Relaxed structures: R-3m CdCl2(0001) on Amm2 BaTiO3(100)

6 cells of CdCl2(0001) on 5 of BaTiO3(100), with [1-210] along [011]; the film is strained by +4.5% and +0.6% in the plane and −2.4% along its normal. The learned potential PET-MAD placed the film on the substrate, for up to three pairs of terminations. DFT then relaxed up to 6 Å on each side of the interface, with the rest of the substrate held and the rest of the film rigid, and the same atoms of each slab alone.

The interface (25 Ba, 24 Cd, 48 Cl, 75 O and 25 Ti atoms), relaxed in r2SCAN+rVV10:
197
Lattice="4.0134 0 0 0.0528 20.0669 0 0 0 56" pbc="T T F"
O 2.101 0.146 7.599
O 0.157 2.098 7.597
O 2.112 4.159 7.599
O 0.167 6.111 7.597
O 2.122 8.173 7.599
O 0.178 10.124 7.597
O 2.133 12.186 7.599
O 0.189 14.138 7.597
O 2.143 16.2 7.599
O 0.199 18.151 7.597
Ti 1.956 1.95 7.718
Ti 1.967 5.963 7.718
Ti 1.977 9.977 7.718
Ti 1.988 13.99 7.718
Ti 1.998 18.004 7.718
Ba 0.008 0.006 9.515
Ba 0.019 4.019 9.515
Ba 0.029 8.033 9.515
Ba 0.04 12.046 9.515
Ba 0.051 16.06 9.515
O 2.075 2.068 9.597
O 2.085 6.081 9.597
O 2.096 10.095 9.597
O 2.106 14.108 9.597
O 2.117 18.122 9.597
O 2.066 0.1 11.584
Ti 1.951 1.947 11.6
O 0.108 2.064 11.584
O 2.077 4.114 11.584
Ti 1.962 5.961 11.6
O 0.118 6.078 11.584
O 2.088 8.127 11.584
Ti 1.972 9.974 11.6
O 0.129 10.091 11.584
O 2.098 12.14 11.584
Ti 1.983 13.988 11.6
O 0.14 14.105 11.584
O 2.109 16.154 11.584
Ti 1.994 18.001 11.6
O 0.15 18.118 11.584
Ba 0.005 0.005 13.565
O 2.067 2.062 13.565
Ba 0.016 4.019 13.565
O 2.078 6.075 13.565
Ba 0.026 8.032 13.565
O 2.088 10.088 13.565
Ba 0.037 12.045 13.565
O 2.099 14.102 13.565
Ba 0.048 16.059 13.565
O 2.109 18.115 13.565
O 2.055 0.081 15.551
Ti 1.97 1.965 15.551
O 0.087 2.055 15.551
O 2.066 4.095 15.551
Ti 1.981 5.979 15.551
O 0.097 6.069 15.551
O 2.077 8.108 15.551
Ti 1.992 9.992 15.551
O 0.108 10.082 15.551
O 2.087 12.122 15.551
Ti 2.002 14.005 15.551
O 0.119 14.095 15.551
O 2.098 16.135 15.551
Ti 2.013 18.019 15.551
O 0.129 18.109 15.551
Ba 0.005 0.005 17.536
O 2.067 2.062 17.536
Ba 0.016 4.019 17.536
O 2.078 6.075 17.536
Ba 0.026 8.032 17.536
O 2.088 10.088 17.536
Ba 0.037 12.045 17.536
O 2.099 14.102 17.536
Ba 0.048 16.059 17.536
O 2.109 18.115 17.536
O 2.055 0.081 19.522
Ti 1.97 1.965 19.522
O 0.087 2.055 19.522
O 2.066 4.095 19.522
Ti 1.981 5.979 19.522
O 0.097 6.069 19.522
O 2.077 8.108 19.522
Ti 1.992 9.992 19.522
O 0.108 10.082 19.522
O 2.087 12.122 19.522
Ti 2.002 14.005 19.522
O 0.119 14.095 19.522
O 2.098 16.135 19.522
Ti 2.013 18.019 19.522
O 0.129 18.109 19.522
Ba 0.008 0.008 21.485
O 2.066 2.064 21.482
Ba 0.018 4.025 21.489
O 2.075 6.072 21.488
Ba 0.028 8.032 21.489
O 2.087 10.085 21.483
Ba 0.039 12.051 21.488
O 2.096 14.101 21.486
Ba 0.05 16.06 21.489
O 2.107 18.11 21.484
O 2.048 0.066 23.501
Ti 1.986 1.99 23.537
O 0.072 2.056 23.512
O 2.061 4.079 23.522
O 0.082 6.06 23.527
O 2.071 8.087 23.52
Ti 2.006 10.009 23.537
O 0.094 10.07 23.51
O 2.081 12.107 23.513
Ti 2.018 14.028 23.548
O 0.103 14.089 23.523
O 2.093 16.115 23.521
Ti 2.03 18.033 23.541
O 0.113 18.092 23.513
Ti 1.996 5.998 23.551
Ba 0.006 0.008 25.364
O 2.067 2.053 25.417
Ba 0.013 4.018 25.412
O 2.076 6.07 25.436
Ba 0.023 8.033 25.401
O 2.089 10.091 25.413
Ba 0.036 12.044 25.387
O 2.098 14.101 25.43
Ba 0.045 16.059 25.412
O 2.108 18.119 25.422
Cl 2.035 3.168 28.612
Cl 0.038 6.511 28.622
Cl 2.071 16.483 28.64
Cl 2.053 9.804 28.687
Cl 0.057 13.146 28.668
Cl 0.073 19.862 28.688
Cd 2.042 5.382 30.005
Cd 0.025 2.055 30.061
Cd 0.044 8.711 30.112
Cd 2.06 12.031 30.081
Cd 0.062 15.378 30.079
Cd 2.077 18.721 30.056
Cl 2.029 0.923 31.402
Cl 0.032 4.285 31.402
Cl 2.048 7.574 31.444
Cl 2.067 14.276 31.44
Cl 0.068 17.622 31.424
Cl 0.05 10.95 31.465
Cl 0.022 1.948 34.321
Cl 2.037 5.292 34.321
Cl 0.039 8.637 34.321
Cl 2.055 11.981 34.321
Cl 0.057 15.326 34.321
Cl 2.072 18.67 34.321
Cd 2.025 0.837 35.711
Cd 0.027 4.181 35.711
Cd 2.043 7.526 35.711
Cd 0.045 10.87 35.711
Cd 2.06 14.215 35.711
Cd 0.062 17.559 35.711
Cl 2.031 3.069 37.101
Cl 0.033 6.414 37.101
Cl 2.049 9.758 37.101
Cl 0.051 13.103 37.101
Cl 2.066 16.447 37.101
Cl 0.069 19.792 37.101
Cl 2.026 0.833 39.973
Cl 0.028 4.177 39.973
Cl 2.043 7.522 39.973
Cl 0.045 10.866 39.973
Cl 2.061 14.211 39.973
Cl 0.063 17.555 39.973
Cd 2.031 3.066 41.363
Cd 0.033 6.411 41.363
Cd 2.049 9.755 41.363
Cd 0.051 13.1 41.363
Cd 2.066 16.444 41.363
Cd 0.068 19.789 41.363
Cl 0.022 1.955 42.753
Cl 2.037 5.299 42.753
Cl 0.039 8.643 42.753
Cl 2.055 11.988 42.753
Cl 0.057 15.332 42.753
Cl 2.072 18.677 42.753
Cl 2.023 2.993 45.688
Cl 0.025 6.338 45.688
Cl 2.04 9.682 45.688
Cl 0.042 13.027 45.688
Cl 2.058 16.371 45.688
Cl 0.06 19.716 45.688
Cd 0.012 1.879 47.075
Cd 2.028 5.224 47.075
Cd 0.03 8.568 47.075
Cd 2.045 11.913 47.075
Cd 0.047 15.257 47.075
Cd 2.063 18.602 47.075
Cl 2.014 0.761 48.469
Cl 0.017 4.106 48.469
Cl 2.032 7.451 48.469
Cl 0.034 10.795 48.469
Cl 2.05 14.139 48.469
Cl 0.052 17.484 48.469

The strained slab of R-3m CdCl2(0001) alone (24 Cd and 48 Cl atoms), relaxed in r2SCAN+rVV10:
72
Lattice="4.0134 0 0 0.0528 20.0669 0 0 0 33.6" pbc="T T F"
Cl 2.039 3.145 6.868
Cl 0.041 6.49 6.868
Cl 2.056 9.834 6.868
Cl 0.058 13.179 6.868
Cl 2.074 16.523 6.868
Cl 0.076 19.868 6.868
Cd 0.03 2.029 8.262
Cd 2.046 5.374 8.262
Cd 0.048 8.718 8.262
Cd 2.063 12.062 8.262
Cd 0.066 15.407 8.262
Cd 2.081 18.752 8.262
Cl 2.033 0.914 9.648
Cl 0.035 4.258 9.648
Cl 2.051 7.603 9.648
Cl 0.053 10.947 9.648
Cl 2.068 14.292 9.648
Cl 0.07 17.636 9.648
Cl 0.026 1.953 12.585
Cl 2.041 5.297 12.585
Cl 0.043 8.642 12.585
Cl 2.059 11.986 12.585
Cl 0.061 15.331 12.585
Cl 2.076 18.675 12.585
Cd 2.029 0.842 13.975
Cd 0.031 4.186 13.975
Cd 2.047 7.531 13.975
Cd 0.049 10.875 13.975
Cd 2.064 14.22 13.975
Cd 0.066 17.564 13.975
Cl 2.035 3.075 15.364
Cl 0.037 6.419 15.364
Cl 2.053 9.764 15.364
Cl 0.055 13.108 15.364
Cl 2.07 16.453 15.364
Cl 0.072 19.797 15.364
Cl 2.03 0.838 18.237
Cl 0.032 4.183 18.237
Cl 2.047 7.527 18.237
Cl 0.049 10.872 18.237
Cl 2.065 14.216 18.237
Cl 0.067 17.561 18.237
Cd 2.035 3.071 19.627
Cd 0.037 6.416 19.627
Cd 2.053 9.76 19.627
Cd 0.055 13.105 19.627
Cd 2.07 16.449 19.627
Cd 0.072 19.794 19.627
Cl 0.026 1.96 21.017
Cl 2.041 5.304 21.017
Cl 0.043 8.649 21.017
Cl 2.059 11.993 21.017
Cl 0.061 15.338 21.017
Cl 2.076 18.682 21.017
Cl 2.027 2.998 23.952
Cl 0.029 6.343 23.952
Cl 2.044 9.687 23.952
Cl 0.046 13.032 23.952
Cl 2.062 16.376 23.952
Cl 0.064 19.721 23.952
Cd 0.016 1.885 25.339
Cd 2.032 5.229 25.339
Cd 0.034 8.574 25.339
Cd 2.049 11.918 25.339
Cd 0.051 15.263 25.339
Cd 2.067 18.607 25.339
Cl 2.018 0.767 26.732
Cl 0.021 4.111 26.732
Cl 2.036 7.456 26.732
Cl 0.038 10.8 26.732
Cl 2.054 14.145 26.732
Cl 0.056 17.489 26.732

The interface (25 Ba, 24 Cd, 48 Cl, 75 O and 25 Ti atoms), relaxed in r2SCAN+rVV10:
197
Lattice="4.0134 0 0 0.0528 20.0669 0 0 0 53.76" pbc="T T F"
O 2.067 2.065 6.613
O 2.078 6.078 6.613
O 2.089 10.092 6.613
O 2.099 14.105 6.613
O 2.11 18.118 6.613
Ba 0.015 4.011 6.661
Ba 0.026 8.024 6.661
Ba 0.036 12.038 6.661
Ba 0.047 16.051 6.661
Ba 0.057 20.064 6.661
O 2.048 0.068 8.52
O 0.071 2.046 8.52
Ti 1.984 1.973 8.505
O 2.058 4.082 8.52
Ti 1.995 5.987 8.505
O 0.082 6.06 8.52
O 2.069 8.095 8.52
Ti 2.005 10 8.505
O 0.092 10.073 8.52
O 2.079 12.108 8.52
Ti 2.016 14.013 8.505
O 0.103 14.087 8.52
O 2.09 16.122 8.52
Ti 2.026 18.027 8.505
O 0.113 18.1 8.52
O 2.067 2.062 10.548
O 2.077 6.075 10.548
O 2.088 10.089 10.548
O 2.098 14.102 10.548
O 2.109 18.116 10.548
Ba 0.006 0.003 10.557
Ba 0.017 4.017 10.557
Ba 0.027 8.03 10.557
Ba 0.038 12.043 10.557
Ba 0.048 16.057 10.557
O 2.055 0.081 12.518
Ti 1.97 1.965 12.518
O 0.087 2.055 12.518
O 2.066 4.095 12.518
Ti 1.981 5.979 12.518
O 0.097 6.069 12.518
O 2.077 8.108 12.518
Ti 1.992 9.992 12.518
O 0.108 10.082 12.518
O 2.087 12.122 12.518
Ti 2.002 14.005 12.518
O 0.119 14.095 12.518
O 2.098 16.135 12.518
Ti 2.013 18.019 12.518
O 0.129 18.109 12.518
Ba 0.005 0.005 14.504
O 2.067 2.062 14.504
Ba 0.016 4.019 14.504
O 2.078 6.075 14.504
Ba 0.026 8.032 14.504
O 2.088 10.088 14.504
Ba 0.037 12.045 14.504
O 2.099 14.102 14.504
Ba 0.048 16.059 14.504
O 2.109 18.115 14.504
O 2.055 0.081 16.49
Ti 1.97 1.965 16.49
O 0.087 2.055 16.49
O 2.066 4.095 16.49
Ti 1.981 5.979 16.49
O 0.097 6.069 16.49
O 2.077 8.108 16.49
Ti 1.992 9.992 16.49
O 0.108 10.082 16.49
O 2.087 12.122 16.49
Ti 2.002 14.005 16.49
O 0.119 14.095 16.49
O 2.098 16.135 16.49
Ti 2.013 18.019 16.49
O 0.129 18.109 16.49
Ba 0.005 0.005 18.476
O 2.067 2.062 18.476
Ba 0.016 4.019 18.476
O 2.078 6.075 18.476
Ba 0.026 8.032 18.476
O 2.088 10.088 18.476
Ba 0.037 12.045 18.476
O 2.099 14.102 18.476
Ba 0.048 16.059 18.476
O 2.109 18.115 18.476
Ti 1.953 1.952 20.441
Ti 1.963 5.968 20.442
Ti 1.972 9.976 20.448
Ti 1.989 13.986 20.443
Ti 1.996 18.003 20.442
O 2.063 0.099 20.457
O 0.103 2.061 20.459
O 2.076 4.109 20.461
O 0.116 6.072 20.458
O 2.084 8.119 20.458
O 0.121 10.084 20.455
O 2.096 12.133 20.453
O 0.138 14.1 20.452
O 2.106 16.152 20.454
O 0.143 18.117 20.455
O 2.084 10.1 22.445
O 2.127 14.107 22.436
O 2.11 18.12 22.447
Ba 0.004 0.003 22.527
O 2.074 2.065 22.454
Ba 0.026 4.022 22.53
O 2.091 6.09 22.45
Ba 0.024 8.045 22.535
Ba 0.041 12.05 22.521
Ba 0.055 16.061 22.514
Ti 1.956 1.941 24.323
Ti 1.978 5.964 24.319
Ti 1.951 9.99 24.331
Ti 2.008 13.995 24.319
Ti 1.983 17.993 24.325
O 2.082 0.132 24.428
O 0.153 2.095 24.449
O 2.124 4.161 24.417
O 0.172 6.106 24.437
O 2.102 8.186 24.443
O 0.139 10.123 24.399
O 2.132 12.186 24.436
O 0.213 14.139 24.394
O 2.146 16.186 24.423
O 0.173 18.14 24.412
Cl 3.053 14.008 27.192
Cl 1.343 10.539 27.252
Cl 1.312 17.435 27.287
Cl 3.208 0.655 27.408
Cl 3.206 7.185 27.38
Cl 1.18 3.91 27.451
Cd 1.185 12.838 28.564
Cd 3.218 16.24 28.613
Cd 3.278 9.45 28.668
Cd 3.201 2.838 28.839
Cd 1.197 6.138 28.81
Cd 1.266 19.604 28.767
Cl 3.274 11.758 29.953
Cl 1.143 15.081 29.953
Cl 1.224 8.429 30.101
Cl 3.282 18.406 30.089
Cl 1.2 1.709 30.211
Cl 3.203 5.071 30.211
Cl 3.203 2.749 32.988
Cl 1.205 6.094 32.988
Cl 3.22 9.438 32.988
Cl 1.222 12.783 32.988
Cl 3.238 16.127 32.988
Cl 1.24 19.472 32.988
Cd 1.192 1.638 34.378
Cd 3.208 4.983 34.378
Cd 1.21 8.327 34.378
Cd 3.225 11.672 34.378
Cd 1.228 15.016 34.378
Cd 3.243 18.361 34.378
Cl 3.196 0.526 35.768
Cl 1.199 3.871 35.768
Cl 3.214 7.215 35.768
Cl 1.216 10.56 35.768
Cl 3.232 13.904 35.768
Cl 1.234 17.249 35.768
Cl 1.193 1.635 38.64
Cl 3.208 4.979 38.64
Cl 1.211 8.323 38.64
Cl 3.226 11.668 38.64
Cl 1.228 15.012 38.64
Cl 3.244 18.357 38.64
Cd 3.196 0.523 40.03
Cd 1.198 3.868 40.03
Cd 3.214 7.212 40.03
Cd 1.216 10.557 40.03
Cd 3.231 13.901 40.03
Cd 1.234 17.246 40.03
Cl 3.202 2.756 41.42
Cl 1.204 6.101 41.42
Cl 3.22 9.445 41.42
Cl 1.222 12.79 41.42
Cl 3.238 16.134 41.42
Cl 1.24 19.479 41.42
Cl 3.188 0.45 44.355
Cl 1.19 3.795 44.355
Cl 3.205 7.139 44.355
Cl 1.208 10.484 44.355
Cl 3.223 13.828 44.355
Cl 1.225 17.173 44.355
Cd 3.193 2.681 45.742
Cd 1.195 6.026 45.742
Cd 3.211 9.37 45.742
Cd 1.213 12.714 45.742
Cd 3.228 16.059 45.742
Cd 1.23 19.403 45.742
Cl 1.182 1.563 47.136
Cl 3.197 4.908 47.136
Cl 1.199 8.252 47.136
Cl 3.215 11.597 47.136
Cl 1.217 14.941 47.136
Cl 3.233 18.285 47.136
